Relaxed crystal structures

GaAlSb2 (P-4m2), relaxed in HSE06+D3:
{"group": "P-4m2", "cell": {"a": 4.289, "c": 6.063}, "sites": [["Ga", "1a", 0, 0, 0], ["Al", "1c", 0.5, 0.5, 0.5], ["Sb", "2g", 0, 0.5, 0.2493]]}

GaAlSb2 (I-42d), relaxed in HSE06+D3:
{"group": "I-42d", "cell": {"a": 6.069, "c": 12.114}, "sites": [["Ga", "4a", 0, 0, 0], ["Al", "4b", 0, 0, 0.5], ["Sb", "8d", 0.2484, 0.25, 0.125]]}
